Relaxed surfaces of ThCuCsTe3 (Cmcm)

Miller indices refer to the conventional cell with roughly a = 4.4 Å, b = 16.7 Å, c = 11.6 Å. A slab's termination, or an adsorbate's site, needn't be the most stable one. Unless it was free, the lattice is the bulk crystal's, which may come from another functional.

A (010) slab (4 Cs, 4 Cu, 12 Te and 4 Th atoms), relaxed in r2SCAN+rVV10:
24
Lattice="4.4341 0 0 0 11.6329 0 0 0 33.3562" pbc="T T F"
Cs 0 8.725 8.57
Te 2.217 6.537 10.448
Te 2.217 10.912 10.448
Te 0 2.908 11.419
Cu 2.217 8.725 11.923
Th 0 0.059 12.534
Th 0 5.757 12.534
Cu 2.217 2.908 12.995
Te 0 8.725 13.46
Te 2.217 0.78 14.594
Te 2.217 5.036 14.594
Cs 2.217 8.725 16.495
Cs 0 2.908 16.862
Te 0 6.597 18.763
Te 0 10.853 18.763
Te 2.217 2.908 19.896
Cu 0 8.725 20.361
Th 2.217 5.876 20.822
Th 2.217 11.574 20.822
Cu 0 2.908 21.433
Te 2.217 8.725 21.937
Te 0 0.721 22.908
Te 0 5.096 22.908
Cs 2.217 2.908 24.786

A (010) slab (4 Cs, 4 Cu, 12 Te and 4 Th atoms), relaxed in r2SCAN+rVV10:
24
Lattice="4.4341 0 0 0 11.6329 0 0 0 32.8377" pbc="T T F"
Cs 0 2.908 8.591
Te 0 6.587 10.143
Te 0 10.862 10.143
Te 2.217 2.908 11.335
Cu 0 8.725 11.7
Th 2.217 5.867 12.218
Th 2.217 11.582 12.218
Cu 0 2.908 12.871
Te 2.217 8.725 13.278
Te 0 0.723 14.313
Te 0 5.094 14.313
Cs 0 8.725 16.329
Cs 2.217 2.908 16.508
Te 2.217 6.539 18.525
Te 2.217 10.91 18.525
Te 0 2.908 19.56
Cu 2.217 8.725 19.967
Th 0 0.05 20.619
Th 0 5.766 20.619
Cu 2.217 2.908 21.138
Te 0 8.725 21.503
Te 2.217 0.771 22.694
Te 2.217 5.046 22.694
Cs 2.217 8.725 24.247

A (130) slab (6 Cs, 6 Cu, 18 Te and 6 Th atoms), relaxed in r2SCAN+rVV10 with the first 12 atoms held:
36
Lattice="10.6818 0 0 0 11.6329 0 0 0 26.1161" pbc="T T F"
Cu 4.202 8.725 11.66
Cs 8.532 8.725 12.271
Te 1.61 8.725 12.43
Te 5.4 6.574 12.613
Te 5.4 10.876 12.613
Th 2.399 0 13.058
Th 2.399 5.816 13.058
Te 10.08 0.757 13.503
Te 10.08 5.059 13.503
Te 3.188 2.908 13.686
Cs 6.948 2.908 13.845
Cu 0.596 2.908 14.456
Cs 0.5 8.725 8.728
Cu 6.809 8.725 8.942
Te 8.087 6.538 8.996
Te 4.262 8.725 8.955
Te 8.087 10.912 8.996
Th 5.25 5.882 9.706
Th 5.25 11.568 9.706
Te 2.226 0.744 10.02
Cs 9.72 2.908 10.036
Te 2.226 5.072 10.02
Te 5.887 2.908 10.106
Cu 3.36 2.908 11.005
Cu 1.438 8.725 15.111
Te 9.593 8.725 16.011
Te 2.572 6.561 16.096
Cs 5.759 8.725 16.08
Te 2.572 10.889 16.096
Th 10.23 0.065 16.41
Th 10.23 5.751 16.41
Te 7.393 0.721 17.12
Te 7.393 5.095 17.12
Te 0.536 2.908 17.161
Cu 8.671 2.908 17.174
Cs 4.298 2.908 17.388

A (011) slab (6 Cs, 6 Cu, 18 Te and 6 Th atoms), relaxed in r2SCAN+rVV10:
36
Lattice="4.4341 0 0 0 20.3661 0 0 0 31.32" pbc="T T F"
Cu 0 4.649 8.734
Te 2.217 5.949 8.717
Te 0 2.108 9.122
Te 2.217 11.569 10.37
Th 2.217 3.574 10.725
Cs 0 8.209 10.729
Th 0 13.645 11.025
Te 2.217 15.784 10.953
Cs 0 19.054 11.068
Te 0 4.815 12.64
Te 2.217 1.138 12.742
Cu 2.217 11.678 12.998
Cu 0 2.36 13.642
Te 2.217 9.191 13.829
Te 0 12.971 13.926
Te 0 18.451 15.027
Cs 2.217 5.289 15.583
Th 2.217 0.216 15.66
Th 0 10.399 15.66
Cs 2.217 15.51 15.737
Te 0 2.348 16.293
Te 0 7.828 17.394
Te 2.217 11.608 17.491
Cu 0 18.439 17.678
Cu 2.217 9.121 18.322
Te 2.217 19.66 18.578
Te 0 15.984 18.68
Cs 0 1.745 20.252
Th 0 7.154 20.295
Te 2.217 5.015 20.367
Cs 0 12.59 20.591
Th 2.217 17.225 20.595
Te 2.217 9.229 20.95
Te 0 18.69 22.198
Te 2.217 14.85 22.603
Cu 0 16.149 22.586

A (021) slab (4 Cs, 4 Cu, 12 Te and 4 Th atoms), relaxed in r2SCAN+rVV10 with the first 8 atoms held:
24
Lattice="4.4341 0 0 2.217 14.3244 0 0 0 29.938" pbc="T T F"
Te 2.217 7.931 12.479
Th 4.434 9.755 13.72
Te 2.217 4.437 14.99
Cu 2.217 7.078 14.978
Te 2.217 11.578 14.96
Cs 2.217 0.306 15.522
Te 4.434 7.981 16.235
Th 4.434 5.031 17.114
Te 2.217 13.79 8.226
Cu 4.434 1.992 8.738
Cs 2.217 10.033 8.974
Te 2.217 3.223 9.157
Th 2.217 0.31 10.254
Te 4.434 11.626 11.276
Cs 4.434 4.688 11.911
Te 4.434 0.791 12.46
Cu 2.217 12.492 12.505
Te 4.434 2.039 17.93
Cs 2.217 9.771 18.703
Cu 2.217 2.943 19.232
Te 2.217 5.562 19.222
Te 4.434 12.709 19.736
Th 4.434 0.464 20.45
Te 2.217 2.164 21.73
